Relaxed crystal structures

Sr4Nb2O9 (P63/m), relaxed in HSE06:
{"group": "P6_3/m", "cell": {"a": 5.871, "c": 15.718}, "sites": [["Sr", "2a", 0, 0, 0.25], ["Sr", "2b", 0, 0, 0], ["Sr", "4f", "1/3", "2/3", 0.1397], ["Nb", "4f", "1/3", "2/3", 0.6545], ["O", "6h", 0.4479, 0.0393, 0.25], ["O", "12i", 0.0829, 0.3524, 0.6034]]}

Mg2SeS (Pna21), relaxed in HSE06:
{"group": "Pna2_1", "cell": {"a": 7.165, "b": 8.261, "c": 6.616}, "sites": [["S", "4a", 0.081, 0.1257, 0], ["Se", "4a", 0.0871, 0.6242, 0], ["Mg", "4a", 0.0748, 0.1179, 0.3715], ["Mg", "4a", 0.091, 0.6321, 0.3902]]}

CaNbO4 (P21/c), relaxed in HSE06:
{"group": "P2_1/c", "cell": {"a": 8.436, "b": 5.593, "c": 7.499, "beta": 121.38}, "sites": [["Ca", "4e", 0.3601, 0.7869, 0.2595], ["Nb", "4e", 0.1616, 0.2294, 0.3718], ["O", "4e", 0.1842, 0.1461, 0.1279], ["O", "4e", 0.0606, 0.5691, 0.2305], ["O", "4e", 0.421, 0.493, 0.5144], ["O", "4e", 0.3374, 0.0011, 0.5199]]}

BaCaTe4 (P4/nbm), relaxed in HSE06:
{"group": "P4/nbm", "origin": 2, "cell": {"a": 7.012, "c": 8.546}, "sites": [["Ba", "2a", 0.25, 0.25, 0], ["Ca", "2b", 0.25, 0.25, 0.5], ["Te", "8m", 0.11, 0.89, 0.2733]]}

BaTe2 (I4/mcm), relaxed in HSE06:
{"group": "I4/mcm", "cell": {"a": 7.203, "c": 9.041}, "sites": [["Ba", "4a", 0, 0, 0.25], ["Te", "8h", 0.1363, 0.6363, 0]]}

Mg3Se2S (Cc), relaxed in HSE06:
{"group": "Cc", "cell": {"a": 7.166, "b": 12.419, "c": 7.161, "beta": 109.28}, "sites": [["Mg", "4a", 0, 0.0773, 0], ["Mg", "4a", 0.0033, 0.2434, 0.5135], ["Mg", "4a", 0.0183, 0.4163, 0.014], ["Se", "4a", 0.3811, 0.0839, 0.134], ["Se", "4a", 0.3825, 0.2524, 0.6338], ["S", "4a", 0.382, 0.4186, 0.1345]]}

Mg3Se2S (Cmc21), relaxed in HSE06:
{"group": "Cmc2_1", "cell": {"a": 12.488, "b": 7.202, "c": 6.685}, "sites": [["Se", "8b", 0.1648, 0.331, 0], ["S", "4a", 0, 0.1631, 0.4997], ["Mg", "8b", 0.161, 0.3279, 0.386], ["Mg", "4a", 0, 0.1552, 0.868]]}
